Computed properties of W3MoCo2 (Fmm2)

W3MoCo2 was modelled from Nb3MoCo2 (Fmm2; itself a constructed crystal) by replacing Nb by W.

The geometry is from r2SCAN (our DFT code, 500 eV cutoff) under symmetry constraints. Values from PBEsol (our DFT code) follow a separate relaxation.

Computing times, on virtual CPUs of a shared AMD EPYC server
Method | k-points | One run
r2SCAN (our DFT code) | 10×10×10 | 2.4 min on 1 CPU
PBEsol (our DFT code) | 10×10×10 | 81 s on 1 CPU
rSCAN (VASP) | 10×10×10 | not given
MS1 (VASP) | 10×10×10 | not given
HSE06 (our DFT code) | 8×8×8 | 78 s on 6 CPUs
PBEsol+DMFT (w2dynamics) | 10×10×10 | not given
One run is the wall time to compute the 6-atom cell from scratch, at fixed geometry with those k-points, plus any analysis of its bands, orbitals and charges, which differs between methods. DMFT's k-points and times are for primitive cells, which can have fewer atoms, and one run covers its bands and all the iterations of its loop.

The properties listed below are for a state with no moment on Co. The plasma energy is the unscreened one, from the bands' slopes on the Fermi surface, which was sampled on a fine grid of its own, and not on the k-mesh. It is not the plasmon's energy, which is shifted by transitions between bands. Among metals that have been measured, Drude fits to optical data mostly come within 10% of such values for simple and noble metals. They are up to about 40% lower for transition metals and their compounds, and lower still for strongly correlated ones. The mean over directions is a root mean square. Spin-orbit coupling can matter with W: in tests on metals with 5d elements, it lowered the plasma energy by 5% typically and 17% at most. The resistivity is only the part that phonons cause in a perfect, ordered crystal, by the Boltzmann equation with harmonic phonons and no thermal expansion. In tests, half of 74 compounds measured 1.1 to 2 times r2SCAN's value, or 1.2 to 2.1 times PBEsol's, in part from their defects. A quarter measured more, carbides often several times as much, and a few about a third less than was computed. Spin-orbit coupling is left out, and can matter with W: in tests with Ta, W, Re, Ir and Pt, leaving it out put the resistivity 4 to 36% low. With a mean free path under about 3 nm a real metal's resistivity begins to saturate. That is left out, and may be why PBEsol puts titanium's and vanadium's about 25% high. Vanadium's is 60% high in r2SCAN, which makes its coupling too strong. The mean over directions is the inverse of the mean conductivity, and is near a polycrystal's value.

The crystal is orthorhombic (Fmm2). Its primitive cell in extended XYZ format, in Å:
6
Lattice="0 4.2112 4.1773 2.3732 0 4.1773 2.3732 4.2112 0" pbc="T T T"
Co 1.187 2.106 0.78
Co 3.56 6.317 4.958
W 2.373 4.211 0.019
W 2.373 5.555 2.87
W 2.373 2.868 2.87
Mo 2.373 4.211 5.724

Method | Formation energy (eV/atom) | Volume per atom (Å³) | Resistivity from phonons at 300 K (mean over directions), in μΩ cm | Drude plasma energy (mean over directions), in eV
r2SCAN | 0.106 | 13.92 | 73.4 | 3.62
PBEsol | −0.017 | 13.75 | 62.9 | 3.68

It has no band gap in r2SCAN, and the states at the Fermi level are mainly W d and Co d. It has none in HSE06 either. Dynamical mean-field theory (PBEsol+DMFT in w2dynamics; U = 7.3 eV and J = 0.88 eV on Co d; U = 3.2 eV and J = 0.53 eV on Mo d) describes the paramagnet at 600 K. Such results depend on U and J. The paramagnet is a Fermi liquid. It has a mass enhancement of 1.1 and no large unscreened d moment.

At 0 K, r2SCAN finds no imaginary vibration in a supercell of 384 atoms. In r2SCAN it is unstable against its elements.